Relaxed structures from a DFT study of Os on Rh's site at the coherent twin boundary on (111) in Rh (Fm-3m)

They can include metastable forms and reference structures, such as a clean host or a free molecule. Learned potentials proposed many of the starting structures, and made any amorphous part.

A guest at one site (OsRh191), relaxed in r2SCAN:
192
Lattice="8.0634 -4.6554 0 0 9.3109 0 0 0 35.1183" pbc="T T T"
Rh 4.032 -2.328 -0.002
Rh 6.729 -2.344 -0.002
Os 0 0 -0.002
Rh 2.669 0 -0.002
Rh 5.376 0 -0.002
Rh 1.335 2.311 -0.002
Rh 4.032 2.328 -0.002
Rh 6.729 2.344 -0.002
Rh 0 4.655 -0.002
Rh 2.688 4.655 -0.002
Rh 5.394 4.655 -0.002
Rh 1.335 6.999 -0.002
Rh 5.367 -3.099 2.198
Rh 1.334 -0.77 2.177
Rh 4.031 -0.776 2.192
Rh 6.72 -0.777 2.192
Rh 0 1.541 2.177
Rh 2.696 1.557 2.198
Rh 5.376 1.553 2.192
Rh 1.344 3.878 2.192
Rh 4.033 3.88 2.192
Rh 6.729 3.885 2.177
Rh 0 6.197 2.198
Rh 2.687 6.208 2.192
Rh 6.721 -3.88 4.386
Rh 2.693 -1.555 4.398
Rh 5.376 -1.553 4.39
Rh 1.343 0.775 4.386
Rh 4.031 0.776 4.39
Rh 6.72 0.777 4.39
Rh 0 3.11 4.398
Rh 2.687 3.103 4.39
Rh 5.371 3.101 4.398
Rh 1.344 5.432 4.39
Rh 4.033 5.431 4.39
Rh 0 7.76 4.386
Rh 4.034 -2.329 6.581
Rh 6.72 -2.328 6.577
Rh 0 0 6.575
Rh 2.687 -0.001 6.577
Rh 5.376 0 6.577
Rh 1.343 2.327 6.577
Rh 4.029 2.326 6.581
Rh 6.719 2.329 6.577
Rh 0 4.658 6.581
Rh 2.688 4.655 6.577
Rh 5.376 4.655 6.577
Rh 1.344 6.984 6.577
Rh 5.375 -3.103 8.776
Rh 1.344 -0.776 8.777
Rh 4.031 -0.776 8.779
Rh 6.72 -0.776 8.779
Rh 0 1.552 8.777
Rh 2.689 1.552 8.776
Rh 5.376 1.552 8.779
Rh 1.344 3.879 8.779
Rh 4.032 3.88 8.779
Rh 6.72 3.88 8.777
Rh 0 6.206 8.776
Rh 2.687 6.208 8.779
Rh 4.031 -2.328 10.979
Rh 6.719 -2.328 10.978
Rh 0 0 10.977
Rh 2.688 0 10.978
Rh 5.376 0 10.978
Rh 1.344 2.328 10.978
Rh 4.032 2.328 10.979
Rh 6.72 2.328 10.978
Rh 0 4.655 10.979
Rh 2.688 4.655 10.978
Rh 5.376 4.656 10.978
Rh 1.344 6.983 10.978
Rh 6.72 -3.88 13.165
Rh 2.688 -1.552 13.166
Rh 5.376 -1.552 13.165
Rh 1.344 0.776 13.165
Rh 4.032 0.776 13.165
Rh 6.72 0.776 13.165
Rh 0 3.104 13.166
Rh 2.688 3.104 13.165
Rh 5.376 3.104 13.166
Rh 1.344 5.431 13.165
Rh 4.032 5.431 13.165
Rh 0 7.759 13.165
Rh 5.376 -3.104 15.362
Rh 1.344 -0.776 15.361
Rh 4.032 -0.776 15.362
Rh 6.719 -0.776 15.362
Rh 0 1.552 15.361
Rh 2.688 1.552 15.362
Rh 5.376 1.552 15.362
Rh 1.344 3.88 15.362
Rh 4.032 3.88 15.362
Rh 6.72 3.88 15.361
Rh 0 6.207 15.362
Rh 2.688 6.207 15.362
Rh 4.032 -2.328 17.557
Rh 6.72 -2.328 17.557
Rh 0 0 17.557
Rh 2.688 0 17.557
Rh 5.376 0 17.557
Rh 1.344 2.328 17.557
Rh 4.032 2.328 17.557
Rh 6.72 2.328 17.557
Rh 0 4.655 17.557
Rh 2.688 4.655 17.557
Rh 5.376 4.655 17.557
Rh 1.344 6.983 17.557
Rh 6.72 -3.88 19.752
Rh 2.688 -1.552 19.752
Rh 5.376 -1.552 19.752
Rh 1.344 0.776 19.752
Rh 4.032 0.776 19.752
Rh 6.719 0.776 19.752
Rh 0 3.103 19.752
Rh 2.688 3.104 19.752
Rh 5.376 3.104 19.752
Rh 1.344 5.431 19.752
Rh 4.032 5.431 19.752
Rh 0 7.759 19.752
Rh 5.376 -3.104 21.948
Rh 1.344 -0.776 21.949
Rh 4.032 -0.776 21.949
Rh 6.72 -0.776 21.949
Rh 0 1.552 21.949
Rh 2.688 1.552 21.948
Rh 5.376 1.552 21.949
Rh 1.344 3.88 21.949
Rh 4.032 3.879 21.949
Rh 6.72 3.88 21.949
Rh 0 6.207 21.948
Rh 2.688 6.207 21.949
Rh 4.032 -2.328 24.135
Rh 6.72 -2.328 24.136
Rh 0 0 24.136
Rh 2.688 0 24.136
Rh 5.376 0 24.135
Rh 1.344 2.328 24.136
Rh 4.031 2.328 24.135
Rh 6.719 2.328 24.136
Rh 0 4.656 24.135
Rh 2.688 4.655 24.135
Rh 5.376 4.655 24.136
Rh 1.344 6.983 24.136
Rh 6.72 -3.88 26.337
Rh 2.689 -1.552 26.338
Rh 5.376 -1.552 26.334
Rh 1.344 0.776 26.337
Rh 4.031 0.776 26.334
Rh 6.72 0.776 26.334
Rh 0 3.105 26.338
Rh 2.687 3.103 26.334
Rh 5.375 3.103 26.338
Rh 1.344 5.432 26.334
Rh 4.032 5.431 26.334
Rh 0 7.759 26.337
Rh 4.029 -2.326 28.532
Rh 6.719 -2.329 28.536
Rh 0 0 28.539
Rh 2.687 0.001 28.536
Rh 5.376 0 28.537
Rh 1.344 2.327 28.536
Rh 4.034 2.329 28.532
Rh 6.72 2.328 28.536
Rh 0 4.653 28.532
Rh 2.688 4.655 28.537
Rh 5.376 4.656 28.536
Rh 1.343 6.983 28.536
Rh 5.371 -3.101 30.715
Rh 1.343 -0.775 30.727
Rh 4.031 -0.776 30.724
Rh 6.72 -0.777 30.724
Rh 0 1.55 30.727
Rh 2.693 1.555 30.715
Rh 5.376 1.553 30.724
Rh 1.344 3.878 30.724
Rh 4.033 3.88 30.724
Rh 6.721 3.88 30.727
Rh 0 6.201 30.715
Rh 2.687 6.208 30.724
Rh 6.729 -3.885 32.937
Rh 2.696 -1.557 32.915
Rh 5.376 -1.553 32.922
Rh 1.334 0.77 32.937
Rh 4.031 0.776 32.922
Rh 6.72 0.777 32.922
Rh 0 3.113 32.915
Rh 2.687 3.103 32.922
Rh 5.367 3.099 32.915
Rh 1.344 5.432 32.922
Rh 4.033 5.431 32.922
Rh 0 7.77 32.937
